Relaxed point defects in Cu2MgSiTeSe3 (Cm)

Each is one defect in a periodic cell, named by the atoms that it adds and removes. Nearby atoms may have rearranged, and its site needn't be the most stable one. Unless it was free, the lattice is the bulk crystal's, which may come from another functional.

Mg in place of one Se atom (Cu12Mg7Se17Si6Te6, charge -2), loosely relaxed in r2SCAN:
48
Lattice="4.0252 -8.1807 -5.5381 4.1959 -8.1807 5.5482 -8.2211 -8.1807 -0.01" pbc="T T T"
Se -2.053 -14.341 -4.172
Se 1.819 -10.086 -4.242
Mg 2.05 -12.351 -2.903
Mg -5.932 -12.325 -2.879
Si -1.877 -12.266 -2.947
Mg -1.942 -8.269 -2.872
Si 1.967 -8.238 -2.849
Mg -1.321 -16.51 -2.748
Te 4.114 -16.245 -1.652
Te -4.084 -16.425 -1.527
Se -3.843 -12.367 -1.454
Se 4.226 -12.268 -1.47
Se 0.178 -8.403 -1.375
Te -0.231 -20.175 -1.252
Te -4.254 -8.215 -1.301
Te -0.047 -4.044 -1.335
Te -0.024 -12.907 -1.122
Mg 1.041 -15.633 -0.547
Cu -1.517 -15.389 -0.461
Cu -0.621 -17.655 -0.372
Cu 0.141 -6.318 -0.159
Cu 3.935 -18.293 -0.144
Cu -3.956 -14.342 -0.066
Cu 4.133 -14.247 -0.054
Cu 0.064 -10.526 -0.039
Cu -4.08 -10.443 -0.032
Cu 4.126 -10.288 -0.002
Cu -4.096 -6.012 0.029
Cu 0.084 -22.427 0.111
Cu -0.067 -1.946 0.125
Se 1.699 -17.86 0.71
Se -1.908 -6.259 1.07
Se -1.978 -10.064 1.189
Se 2.147 -5.893 1.206
Se 6.177 -14.534 1.311
Se 2.104 -10.463 1.278
Se -6.127 -10.395 1.288
Se -2.172 -18.211 1.47
Se 2.241 -14.159 1.473
Se -2.176 -14.457 1.62
Mg 2.416 -8.142 2.443
Si -2.137 -8.086 2.511
Si 2.115 -12.243 2.738
Si 2.042 -4.077 2.656
Mg -1.896 -12.099 2.762
Si -2.147 -16.391 2.877
Se 0.263 -12.22 4.157
Se -3.976 -16.316 4.264

Mg in place of one Se atom (Cu12Mg7Se17Si6Te6, charge -4), relaxed in r2SCAN:
48
Lattice="4.0252 -8.1807 -5.5381 4.1959 -8.1807 5.5482 -8.2211 -8.1807 -0.01" pbc="T T T"
Se -2.146 -14.35 -4.451
Se 1.865 -10.082 -4.376
Mg 2.244 -12.314 -3.295
Mg -1.246 -16.527 -3.061
Si -2.147 -12.533 -3.043
Mg 2.188 -4.679 -2.752
Si 1.979 -8.34 -2.7
Te -0.023 -12.727 -1.675
Se -0.225 -8.463 -1.721
Se 4.208 -12.267 -1.647
Te 3.615 -16.307 -1.507
Se -3.85 -12.424 -1.503
Te -4.368 -8.297 -1.446
Te -0.346 -20.227 -1.271
Te -3.27 -16.346 -1.268
Te -0.131 -4.17 -1.289
Cu 0.073 -6.565 -0.254
Cu -0.114 -22.597 -0.161
Cu 0.015 -10.448 -0.216
Cu 4.026 -18.382 -0.103
Cu 4.047 -14.174 -0.132
Cu -4.008 -10.427 -0.118
Cu -4.089 -6.108 -0.15
Cu 4.338 -10.338 -0.027
Cu -0.04 -1.898 -0.044
Mg -0.899 -15.454 0.073
Cu -3.815 -14.246 0.109
Cu -0.124 -17.724 0.789
Cu -0.145 -12.871 0.813
Se -1.974 -6.366 1.034
Se -6.101 -10.489 1.118
Se 2.131 -10.34 1.135
Se 2.126 -6.048 1.126
Se 2.009 -18.849 1.158
Se 6.029 -14.718 1.17
Se -1.992 -10.047 1.163
Se 2.042 -13.957 1.262
Se -2.124 -18.936 1.542
Se -2.079 -13.818 1.697
Si -2.019 -16.661 2.242
Mg 1.848 -16.441 2.23
Si -2.527 -8.141 2.453
Si 2.071 -4.144 2.537
Si 2.137 -12.146 2.647
Mg 2.1 -8.181 2.655
Mg -1.922 -11.756 3.01
Se -4.004 -16.398 4.008
Se 0.348 -12.215 4.122

Mg in place of one Se atom (Cu12Mg7Se17Si6Te6, charge +1, atomic moments summing to 0.5 μB), loosely relaxed in r2SCAN:
48
Lattice="4.0252 -8.1807 -5.5381 4.1959 -8.1807 5.5482 -8.2211 -8.1807 -0.01" pbc="T T T"
Mg -2.118 -14.158 -4.844
Se 1.933 -10.016 -4.263
Si -2.216 -12.327 -2.912
Mg 2.087 -12.212 -2.869
Si 1.92 -8.173 -2.886
Mg -1.955 -17.706 -1.837
Se 0.117 -8.161 -1.452
Te 3.993 -7.998 -1.494
Te -0.134 -20.45 -1.407
Te 3.941 -16.314 -1.363
Se 0.099 -16.233 -1.429
Se -4.016 -12.172 -1.415
Te -0.203 -12.201 -1.353
Se 4.251 -12.248 -1.426
Te -0.119 -4.067 -1.391
Te -4.33 -8.231 -1.341
Cu -3.681 -6.041 -0.373
Cu -0.353 -22.704 -0.318
Cu 4.139 -10.173 -0.119
Cu 4.038 -18.448 0.047
Cu 0.059 -18.241 -0.035
Cu 4.076 -14.176 0.024
Cu -4.14 -14.101 -0.008
Cu 0.003 -10.074 0.009
Cu -0.048 -6.22 -0.031
Cu -0.01 -14.3 0.054
Cu -4.127 -10.333 0.118
Cu -0.027 -1.994 0.073
Se -2.051 -18.169 1.235
Se 2.1 -10.399 1.192
Se 2.022 -6.025 1.246
Se 2.023 -18.531 1.317
Se -2.089 -14.476 1.251
Se 6.14 -14.474 1.281
Se 2.041 -14.091 1.305
Se -6.194 -10.467 1.324
Se -2.055 -9.962 1.279
Se -2.044 -6.269 1.321
Mg -1.837 -12.229 2.527
Mg -1.847 -20.425 2.596
Si -2.122 -16.307 2.638
Mg 2.206 -16.323 2.619
Si 2.084 -12.208 2.633
Mg 2.163 -8.235 2.574
Si 1.987 -4.199 2.603
Si -2.114 -8.15 2.7
Se -3.947 -16.486 4.056
Se 0.243 -12.167 4.061

Mg in place of one Te atom (Cu12Mg7Se18Si6Te5, charge +2), relaxed in r2SCAN:
48
Lattice="4.0252 -8.1807 -5.5381 4.1959 -8.1807 5.5482 -8.2211 -8.1807 -0.01" pbc="T T T"
Se -2.28 -14.134 -4.228
Se 1.919 -10.013 -4.173
Mg -1.028 -16.372 -3.832
Mg 2.051 -12.277 -2.951
Si -2.221 -12.281 -2.861
Si 2.074 -8.184 -2.706
Se 0.063 -16.368 -1.496
Se -4.121 -12.306 -1.498
Te -0.17 -20.475 -1.384
Te -0.229 -12.26 -1.351
Se 4.176 -12.243 -1.431
Te -4.327 -8.199 -1.415
Se 0.139 -8.166 -1.409
Te -0.203 -4.072 -1.395
Te 3.9 -16.337 -1.263
Mg -4.079 -16.358 -0.926
Cu 0.018 -18.317 -0.056
Cu 0.015 -14.424 -0.051
Cu -0.117 -22.603 0.017
Cu -4.25 -10.37 0.009
Cu -0.083 -10.093 -0.027
Cu -0.062 -6.217 -0.026
Cu -4.221 -6.065 0.027
Cu -0.148 -1.96 0.014
Cu 4.079 -18.523 0.073
Cu 4.057 -14.135 0.079
Cu -4.155 -13.885 0.26
Cu 4.041 -10.641 0.307
Se -2.112 -18.113 1.131
Se -2.093 -14.553 1.157
Se 1.996 -18.604 1.301
Se 6.123 -14.565 1.334
Se 1.984 -14.127 1.309
Se -6.31 -10.429 1.293
Se 1.927 -10.399 1.319
Se -2.139 -9.989 1.264
Se -2.11 -6.34 1.272
Se 1.958 -5.976 1.319
Mg -2.005 -20.457 2.474
Mg -1.925 -12.247 2.533
Mg 2.279 -16.372 2.611
Si -2.207 -16.345 2.68
Si 1.944 -12.288 2.718
Si -2.073 -8.166 2.716
Mg 2.126 -8.191 2.712
Si 2.008 -4.071 2.703
Se -3.966 -16.375 4.134
Se 0.117 -12.28 4.132

Mg in place of one Te atom (Cu12Mg7Se18Si6Te5, charge -2), loosely relaxed in r2SCAN:
48
Lattice="4.0252 -8.1807 -5.5381 4.1959 -8.1807 5.5482 -8.2211 -8.1807 -0.01" pbc="T T T"
Se -2.277 -14.224 -4.202
Se 1.897 -9.98 -4.196
Mg 2.059 -12.248 -2.998
Si -2.269 -12.337 -2.868
Si 1.84 -8.064 -2.784
Mg 2.025 -4.18 -2.797
Mg -2.202 -16.332 -2.551
Se -0.2 -8.071 -1.629
Se 4.18 -12.232 -1.496
Te -0.245 -20.471 -1.393
Se 0.158 -16.417 -1.441
Te 4 -16.44 -1.361
Te -0.235 -12.263 -1.377
Te -0.332 -4.047 -1.415
Se -4.006 -12.483 -1.335
Te -4.262 -8.326 -1.292
Mg 3.544 -7.933 -0.832
Cu -2.717 -14.571 -0.743
Cu -0.009 -9.976 -0.191
Cu 3.967 -14.208 -0.062
Cu -0.101 -6.209 -0.064
Cu -0.127 -22.6 0.029
Cu 4.1 -18.596 0.047
Cu 0.008 -18.334 -0.026
Cu -0.149 -14.436 -0.023
Cu -4.13 -10.479 0.087
Cu 4.385 -10.471 0.094
Cu -0.077 -1.995 0.062
Cu -4.202 -6.256 0.198
Se 2.28 -9.62 0.643
Se 6.01 -14.436 1.236
Se 1.921 -14.095 1.206
Se 1.992 -5.843 1.178
Se 2.002 -18.679 1.276
Se -1.987 -10.105 1.299
Se -2.074 -6.386 1.337
Se -1.947 -18.271 1.402
Se -6.212 -10.295 1.354
Se -2.028 -14.507 1.537
Mg 1.997 -16.328 2.388
Mg 2.23 -8.009 2.548
Si 1.679 -12.049 2.595
Si 1.968 -4.05 2.602
Si -2.047 -8.248 2.697
Si -2.097 -16.417 2.81
Mg -1.84 -12.223 2.806
Se -3.964 -16.396 4.156
Se 0.107 -12.49 4.377

Mg in place of one Te atom (Cu12Mg7Se18Si6Te5, charge -4), loosely relaxed in r2SCAN:
48
Lattice="4.0252 -8.1807 -5.5381 4.1959 -8.1807 5.5482 -8.2211 -8.1807 -0.01" pbc="T T T"
Se 1.884 -10.016 -4.383
Se -2.296 -14.289 -4.026
Mg 2.185 -12.187 -2.969
Si 1.765 -8.142 -2.979
Si -2.232 -12.307 -2.844
Mg 2.057 -4.217 -2.739
Mg -2.39 -16.25 -2.12
Se -0.26 -8.214 -1.766
Te -0.251 -20.453 -1.514
Se 4.281 -12.048 -1.53
Se 0.216 -16.37 -1.375
Te 4.06 -16.368 -1.41
Te -0.162 -12.283 -1.407
Se -3.982 -12.402 -1.29
Te -4.229 -8.232 -1.307
Te -0.21 -4.082 -1.23
Mg 3.068 -8.283 -0.863
Cu 4.785 -10.003 -0.333
Cu -3.584 -14.603 -0.231
Cu 4.08 -14.043 -0.173
Cu 0.084 -10.002 -0.168
Cu 0.082 -6.431 -0.187
Cu 4.033 -18.579 -0.088
Cu -0.022 -18.381 -0.077
Cu -0.025 -22.541 -0.029
Cu 0.176 -14.412 0.041
Cu -4.179 -10.36 0.139
Cu 0.082 -1.885 0.083
Cu -4.21 -6.251 0.343
Se 2.389 -10.227 0.639
Se 2.332 -6.479 0.768
Se 6.071 -14.414 1.183
Se 2.005 -18.673 1.267
Se 2.139 -13.948 1.298
Se -1.954 -10.074 1.304
Se -1.959 -6.37 1.308
Se -1.843 -14.523 1.395
Se -1.903 -18.287 1.463
Se -6.173 -9.8 1.457
Si 1.913 -3.902 2.212
Mg 1.91 -16.265 2.277
Mg 2.249 -8.406 2.352
Si -2.034 -8.21 2.699
Si -2.052 -16.377 2.773
Mg -1.863 -12.264 2.796
Si 1.768 -11.95 2.778
Se -3.958 -16.355 4.05
Se 0.055 -12.559 4.416

Mg in place of one Te atom (Cu12Mg7Se18Si6Te5, charge +1, atomic moments summing to 0.5 μB), relaxed in r2SCAN:
48
Lattice="4.0252 -8.1807 -5.5381 4.1959 -8.1807 5.5482 -8.2211 -8.1807 -0.01" pbc="T T T"
Se 1.866 -10.018 -4.259
Se -2.294 -14.127 -4.238
Mg -1.061 -16.362 -3.79
Mg 2.054 -12.238 -2.981
Si -2.224 -12.287 -2.85
Si 5.99 -12.219 -2.835
Si 2.027 -8.162 -2.833
Se 0.097 -16.373 -1.491
Te -0.202 -20.443 -1.388
Se -4.075 -12.354 -1.427
Te -0.212 -12.275 -1.365
Se 4.146 -12.147 -1.434
Te -4.303 -8.207 -1.356
Se 0.115 -8.176 -1.446
Te -0.226 -4.087 -1.376
Te 3.951 -16.321 -1.328
Mg 3.826 -8.189 -0.921
Cu -0.131 -22.584 -0.005
Cu 4.036 -18.5 0.014
Cu 0.008 -18.302 -0.036
Cu 0.012 -14.435 -0.045
Cu 4.021 -14.102 -0.011
Cu -4.228 -10.381 0.04
Cu -0.067 -10.1 -0.044
Cu -0.045 -6.243 -0.03
Cu -0.152 -1.944 -0.012
Cu -4.21 -6.067 0.061
Cu -4.09 -14.005 0.308
Cu 4.126 -10.526 0.329
Se 1.996 -18.61 1.304
Se -2.023 -18.193 1.289
Se -2.016 -14.535 1.272
Se 6.063 -14.503 1.261
Se 1.993 -14.161 1.3
Se 1.956 -10.459 1.298
Se -6.317 -10.406 1.275
Se -2.109 -10.007 1.278
Se -2.092 -6.33 1.281
Se 1.975 -5.937 1.311
Mg -1.969 -20.496 2.571
Mg 2.252 -16.387 2.619
Mg -1.93 -12.253 2.582
Mg 2.192 -8.205 2.589
Si -2.158 -16.359 2.717
Si 1.934 -12.323 2.712
Si -2.052 -8.167 2.708
Se -3.964 -16.36 4.121
Se 0.12 -12.301 4.147

Mg in place of one Te atom (Cu12Mg7Se18Si6Te5, charge -3, atomic moments summing to 0.6 μB), loosely relaxed in r2SCAN:
48
Lattice="4.0252 -8.1807 -5.5381 4.1959 -8.1807 5.5482 -8.2211 -8.1807 -0.01" pbc="T T T"
Se 1.909 -10.008 -4.392
Se -2.274 -14.342 -4.024
Mg 2.155 -12.2 -3.016
Si 1.784 -8.118 -3.009
Si -2.205 -12.354 -2.851
Mg 2.044 -4.191 -2.809
Mg -2.45 -16.342 -2.149
Se -0.227 -8.178 -1.759
Se 4.232 -12.021 -1.482
Te -0.178 -20.462 -1.437
Se 0.173 -16.397 -1.434
Te 4.034 -16.369 -1.409
Se -3.986 -12.413 -1.354
Te -0.143 -12.282 -1.402
Te -4.23 -8.262 -1.302
Te -0.25 -4.101 -1.317
Mg 2.973 -8.099 -0.831
Cu 4.644 -9.899 -0.295
Cu -3.574 -14.55 -0.209
Cu 4.057 -14.054 -0.178
Cu 0.077 -9.981 -0.192
Cu 0.121 -6.395 -0.166
Cu 4.068 -18.587 -0.102
Cu 0.002 -22.587 -0.003
Cu 0.037 -18.34 -0.03
Cu 0.152 -14.447 -0.012
Cu 0.078 -1.96 0.043
Cu -4.125 -10.413 0.098
Cu -4.204 -6.265 0.331
Se 2.353 -10.045 0.704
Se 2.312 -6.16 0.907
Se 6.069 -14.411 1.137
Se 2.049 -18.716 1.266
Se 2.109 -14.018 1.264
Se -1.947 -10.081 1.279
Se -1.954 -6.377 1.291
Se -1.914 -18.264 1.406
Se -1.834 -14.53 1.397
Se -6.148 -10.113 1.422
Mg 1.925 -16.317 2.297
Mg 2.256 -8.219 2.415
Si 1.978 -4 2.512
Mg -1.814 -12.26 2.744
Si 1.725 -12.031 2.72
Si -2.045 -8.219 2.678
Si -2.043 -16.39 2.767
Se -3.933 -16.377 4.076
Se 0.061 -12.57 4.409

Mg in place of one Cu atom (Cu11Mg7Se18Si6Te6, charge +1), loosely relaxed in r2SCAN:
48
Lattice="4.0252 -8.1807 -5.5381 4.1959 -8.1807 5.5482 -8.2211 -8.1807 -0.01" pbc="T T T"
Se 1.941 -10.008 -4.261
Se -2.055 -14.139 -4.207
Mg 2.127 -12.27 -2.964
Mg -1.951 -16.414 -2.889
Si -2.172 -12.242 -2.839
Si 1.901 -8.195 -2.831
Te -0.147 -20.38 -1.455
Se 0.138 -16.356 -1.414
Te 3.956 -16.363 -1.382
Se -3.998 -12.271 -1.441
Te -0.153 -12.255 -1.363
Se 4.224 -12.27 -1.445
Te -4.297 -8.182 -1.389
Se 0.091 -8.194 -1.423
Te 3.934 -8.174 -1.369
Te -0.194 -4.099 -1.347
Cu -4.072 -6.03 -0.05
Mg 0.003 -22.664 -0.009
Cu 4.106 -18.507 -0.004
Cu 0.027 -18.289 0.023
Cu 0.004 -14.398 0.003
Cu -4.118 -14.208 -0.015
Cu 4.059 -14.208 -0.032
Cu -4.122 -10.322 -0.008
Cu 4.119 -10.326 -0.005
Cu -0.012 -10.121 0.022
Cu -0.002 -6.254 0.009
Cu -0.031 -1.96 0.043
Se -2.047 -18.224 1.242
Se -2.064 -14.519 1.235
Se 2.059 -10.459 1.242
Se -6.178 -10.411 1.249
Se 2.066 -18.616 1.271
Se 6.073 -14.48 1.344
Se 2.039 -14.131 1.285
Se -2.077 -10 1.258
Se -2.055 -6.327 1.263
Se 2.05 -5.93 1.255
Mg -1.845 -12.26 2.504
Mg 2.145 -8.207 2.495
Si -2.071 -16.367 2.611
Mg 2.204 -16.371 2.59
Si 1.979 -4.086 2.64
Mg -1.928 -20.394 2.656
Si 2.008 -12.278 2.674
Si -2.096 -8.165 2.671
Se -3.947 -16.479 3.985
Se 0.183 -12.266 4.085

Si in place of one Se atom (Cu12Mg6Se17Si7Te6, charge -2), relaxed in r2SCAN:
48
Lattice="4.0252 -8.1807 -5.5381 4.1959 -8.1807 5.5482 -8.2211 -8.1807 -0.01" pbc="T T T"
Si -2.216 -14.035 -4.487
Se 1.955 -10.056 -4.241
Mg -1.929 -16.15 -3.108
Si -2.216 -12.351 -2.994
Mg 2.066 -12.317 -2.932
Si 1.931 -8.195 -2.848
Se 4.194 -12.286 -1.461
Se 0.12 -16.407 -1.446
Te 4.002 -16.406 -1.399
Te -0.205 -12.252 -1.397
Se -4.001 -12.212 -1.433
Te -4.281 -8.17 -1.378
Se 0.115 -8.179 -1.415
Te 3.981 -8.151 -1.391
Te -0.141 -4.073 -1.432
Te -0.233 -20.553 -1.299
Cu -0.005 -14.42 -0.054
Cu 4.085 -18.556 0
Cu 0.086 -18.363 -0.004
Cu 4.065 -14.251 -0.021
Cu -4.086 -14.171 -0.028
Cu -4.14 -10.303 0.033
Cu 4.151 -10.309 -0.047
Cu -0.042 -10.135 0.014
Cu 0.038 -6.194 -0.015
Cu -0.045 -1.938 -0.038
Cu 0.024 -22.742 0.094
Cu -4.167 -6.111 0.247
Se -2.028 -18.221 1.244
Se 2.077 -10.385 1.194
Se 2.085 -18.478 1.338
Se 6.117 -14.559 1.268
Se -2.041 -14.509 1.278
Se 2.026 -14.097 1.267
Se -6.225 -10.327 1.253
Se -2.073 -10.111 1.347
Se -1.996 -6.391 1.278
Se 2.07 -5.855 1.25
Mg 2.21 -8.138 2.454
Mg -1.824 -20.484 2.56
Mg 2.207 -16.29 2.617
Si -2.093 -16.379 2.662
Si 1.981 -12.213 2.659
Si -2.079 -8.226 2.698
Si 2.007 -3.987 2.655
Mg -1.905 -12.344 2.77
Se -3.969 -16.399 4.003
Se 0.235 -12.388 4.205

Si in place of one Se atom (Cu12Mg6Se17Si7Te6, charge -1, atomic moments summing to 0.5 μB), relaxed in r2SCAN:
48
Lattice="4.0252 -8.1807 -5.5381 4.1959 -8.1807 5.5482 -8.2211 -8.1807 -0.01" pbc="T T T"
Si -2.132 -13.982 -4.464
Se 1.958 -10.052 -4.247
Mg -2.052 -16.269 -3.197
Si -2.226 -12.252 -2.968
Mg 2.078 -12.311 -2.938
Si 1.928 -8.2 -2.845
Se 0.032 -16.376 -1.526
Te 3.934 -16.375 -1.387
Te -0.212 -12.255 -1.398
Se 4.206 -12.29 -1.443
Se -4.007 -12.21 -1.431
Te -4.271 -8.157 -1.373
Se 0.117 -8.198 -1.415
Te 3.986 -8.159 -1.401
Te -0.142 -4.105 -1.415
Te -0.175 -20.546 -1.273
Cu -0.022 -14.432 -0.058
Cu 4.097 -18.515 0.007
Cu 0.033 -18.29 -0.039
Cu -4.091 -14.18 -0.035
Cu 4.079 -14.233 -0.004
Cu -4.121 -10.29 0.025
Cu 4.146 -10.312 -0.033
Cu -0.027 -10.15 0.019
Cu 0.05 -6.235 0.001
Cu -0.024 -1.977 -0.003
Cu -4.144 -6.008 0.132
Cu 0.082 -22.747 0.177
Se 2.079 -10.405 1.226
Se -2.01 -6.364 1.249
Se 2.056 -18.463 1.288
Se -2.042 -18.21 1.26
Se 6.127 -14.555 1.279
Se -2.05 -14.512 1.278
Se 2.018 -14.099 1.255
Se -6.184 -10.453 1.265
Se -2.072 -10.078 1.319
Se 2.084 -5.938 1.289
Mg -1.847 -20.47 2.571
Mg 2.217 -16.292 2.62
Si 2.017 -12.241 2.649
Mg 2.199 -8.193 2.562
Si -2.092 -16.37 2.676
Mg -1.898 -12.314 2.691
Si -2.124 -8.197 2.671
Si 2.025 -4.095 2.702
Se -3.937 -16.408 4.069
Se 0.244 -12.301 4.132

Si in place of one Te atom (Cu12Mg6Se18Si7Te5, charge -2), relaxed in r2SCAN:
48
Lattice="4.0252 -8.1807 -5.5381 4.1959 -8.1807 5.5482 -8.2211 -8.1807 -0.01" pbc="T T T"
Se -2.199 -14.202 -4.184
Se 1.968 -10.005 -4.199
Si -2.194 -12.285 -2.89
Mg 2.151 -12.235 -2.936
Si 2.09 -8.183 -2.641
Mg -2.334 -16.367 -2.538
Te 4.099 -16.384 -1.522
Se 0.03 -8.174 -1.473
Te -0.181 -20.465 -1.399
Se 0.121 -16.373 -1.425
Te -0.177 -12.258 -1.386
Se 4.23 -12.32 -1.405
Se -3.987 -12.23 -1.436
Te -4.292 -8.166 -1.385
Te -0.195 -4.065 -1.377
Si 3.75 -8.182 -1.093
Cu 4.219 -10.205 -0.266
Cu -4.082 -14.332 -0.24
Cu -0.033 -22.625 0.001
Cu 4.169 -18.467 -0.015
Cu -0.001 -18.322 -0.007
Cu 0.017 -14.412 -0.004
Cu 4.166 -14.327 0.005
Cu -4.14 -10.291 0.044
Cu 0.021 -10.084 0.001
Cu -0.027 -6.241 -0.01
Cu -0.029 -1.893 0.005
Cu -4.174 -6.054 0.074
Se 2.136 -10.515 1.137
Se 2.092 -5.768 1.146
Se 2.08 -18.636 1.226
Se -2.041 -18.247 1.29
Se 6.174 -14.551 1.345
Se -2.047 -14.515 1.253
Se 2.074 -14.17 1.257
Se -6.192 -10.28 1.329
Se -2.055 -10.042 1.294
Se -2.069 -6.328 1.301
Mg 2.368 -8.146 2.122
Mg -1.902 -20.505 2.61
Si -2.1 -16.368 2.645
Mg 2.188 -16.402 2.556
Mg -1.892 -12.297 2.606
Si 1.97 -4.02 2.647
Si 1.978 -12.284 2.652
Si -2.081 -8.187 2.698
Se -3.974 -16.357 3.988
Se 0.179 -12.317 4.141

Si in place of one Te atom (Cu12Mg6Se18Si7Te5, charge -1, atomic moments summing to 0.6 μB), loosely relaxed in r2SCAN:
48
Lattice="4.0252 -8.1807 -5.5381 4.1959 -8.1807 5.5482 -8.2211 -8.1807 -0.01" pbc="T T T"
Se -2.171 -14.149 -4.25
Se 1.971 -10.004 -4.223
Mg 2.147 -12.241 -2.957
Si -2.188 -12.274 -2.901
Mg -2.205 -16.255 -2.662
Si 2.054 -8.181 -2.719
Te 4.025 -16.342 -1.459
Se -3.999 -12.298 -1.455
Se 0.074 -8.185 -1.454
Te -0.166 -20.473 -1.393
Se 0.123 -16.377 -1.43
Te -0.173 -12.271 -1.397
Se 4.243 -12.231 -1.437
Te -4.283 -8.193 -1.379
Te -0.176 -4.077 -1.368
Si 3.823 -8.216 -1.253
Cu -3.993 -14.392 -0.195
Cu 4.063 -10.138 -0.102
Cu -0.034 -22.624 0.006
Cu 4.146 -18.452 -0.01
Cu -0.019 -18.33 -0.004
Cu 0.036 -14.418 -0.012
Cu 4.136 -14.208 -0.023
Cu -4.162 -10.349 0.008
Cu -0.022 -10.114 -0.011
Cu 0 -6.249 -0.005
Cu -4.136 -6.055 0.03
Cu -0.009 -1.919 0.014
Se 2.061 -18.614 1.239
Se 2.05 -10.508 1.225
Se 2.113 -5.879 1.17
Se -2.08 -18.234 1.268
Se -2.022 -14.528 1.261
Se 6.153 -14.536 1.31
Se 2.069 -14.152 1.277
Se -6.182 -10.319 1.325
Se -2.077 -10.038 1.278
Se -2.057 -6.327 1.279
Mg 2.276 -8.191 2.362
Mg -1.914 -20.492 2.578
Mg 2.211 -16.389 2.582
Mg -1.887 -12.28 2.59
Si 2.018 -4.049 2.637
Si -2.097 -16.383 2.658
Si 1.99 -12.3 2.689
Si -2.095 -8.181 2.675
Se -3.944 -16.371 4.038
Se 0.18 -12.294 4.138

Si in place of one Cu atom (Cu11Mg6Se18Si7Te6, charge +3), loosely relaxed in r2SCAN:
48
Lattice="4.0252 -8.1807 -5.5381 4.1959 -8.1807 5.5482 -8.2211 -8.1807 -0.01" pbc="T T T"
Se -2.211 -14.16 -4.336
Se 1.948 -10.037 -4.273
Mg -1.979 -16.492 -2.958
Mg 2.107 -12.296 -2.96
Si -2.245 -12.19 -2.836
Si 1.973 -8.267 -2.823
Se 0.141 -8.152 -1.458
Te -0.139 -20.403 -1.387
Se 0.085 -16.393 -1.445
Se -4.037 -12.292 -1.435
Te -0.206 -12.3 -1.4
Se 4.207 -12.26 -1.427
Te -4.24 -8.209 -1.384
Te 3.982 -8.162 -1.374
Te -0.16 -4.073 -1.367
Te 3.901 -16.378 -1.349
Cu -4.127 -6.062 -0.071
Si -0.011 -22.56 -0.045
Cu 4.103 -18.524 0
Cu 0.042 -14.434 -0.004
Cu -4.136 -14.215 0.011
Cu 4.12 -14.205 -0.047
Cu -4.102 -10.35 -0.006
Cu 4.084 -10.305 -0.009
Cu -0.022 -10.121 -0.026
Cu -0.041 -6.231 0.023
Cu -0.021 -18.271 0.077
Cu -0.005 -1.966 0.074
Se -2.052 -14.465 1.234
Se 6.214 -14.469 1.235
Se 2.043 -10.439 1.244
Se 2.049 -18.607 1.251
Se -2.12 -18.131 1.276
Se 2.092 -14.115 1.266
Se -6.135 -10.515 1.259
Se -2.073 -10.016 1.252
Se -2.11 -6.338 1.256
Se 2.037 -6.01 1.285
Mg -1.744 -12.242 2.505
Mg -1.915 -20.31 2.629
Mg 2.249 -16.354 2.561
Si -1.992 -16.271 2.629
Mg 2.106 -8.243 2.59
Si 1.921 -4.173 2.643
Si 2.03 -12.269 2.665
Si -2.118 -8.179 2.664
Se 0.226 -12.275 4.107
Se -3.911 -16.344 4.196

Si in place of one Cu atom (Cu11Mg6Se18Si7Te6, charge +2, atomic moments summing to 0.6 μB), relaxed in r2SCAN:
48
Lattice="4.0252 -8.1807 -5.5381 4.1959 -8.1807 5.5482 -8.2211 -8.1807 -0.01" pbc="T T T"
Se 1.968 -10.002 -4.292
Se -2.082 -14.047 -4.221
Mg -1.965 -16.398 -2.95
Mg 2.112 -12.267 -2.991
Si -2.157 -12.161 -2.806
Si 1.926 -8.217 -2.843
Se 0.104 -16.4 -1.427
Te 3.926 -16.365 -1.379
Se -3.99 -12.258 -1.434
Se 4.196 -12.263 -1.446
Te -4.32 -8.182 -1.374
Se 0.12 -8.183 -1.431
Te 3.952 -8.149 -1.395
Te -0.165 -4.101 -1.361
Te -0.148 -20.504 -1.343
Te -0.136 -12.26 -1.35
Si -0.012 -22.748 0.04
Cu 4.117 -18.505 -0.002
Cu 0.037 -18.325 0.037
Cu 0.015 -14.432 -0.005
Cu -4.118 -14.202 -0.018
Cu 4.047 -14.202 -0.049
Cu -4.112 -10.323 -0.004
Cu 4.108 -10.302 -0.035
Cu -0.015 -10.11 0.036
Cu -0.027 -6.249 0.016
Cu -4.106 -6.025 -0.048
Cu 0.022 -1.966 0.037
Se -2.065 -18.192 1.217
Se -2.063 -14.496 1.231
Se 2.069 -10.461 1.229
Se 2.049 -5.95 1.247
Se 2.086 -18.564 1.283
Se 6.073 -14.442 1.296
Se 2.048 -14.132 1.291
Se -6.136 -10.461 1.29
Se -2.082 -10.028 1.276
Se -2.085 -6.339 1.258
Mg -1.807 -12.278 2.537
Mg 2.079 -8.222 2.475
Si -2.058 -16.344 2.589
Mg 2.202 -16.341 2.626
Mg -1.894 -20.329 2.652
Si 2.027 -12.271 2.668
Si -2.115 -8.178 2.67
Si 1.947 -4.145 2.659
Se 4.24 -8.315 3.972
Se 0.216 -12.257 4.096
